Relaxed crystal structures

Sr3AsN (Pm-3m), relaxed in PBE:
{"group": "Pm-3m", "cell": {"a": 5.113}, "sites": [["As", "1a", 0, 0, 0], ["N", "1b", 0.5, 0.5, 0.5], ["Sr", "3c", 0, 0.5, 0.5]]}
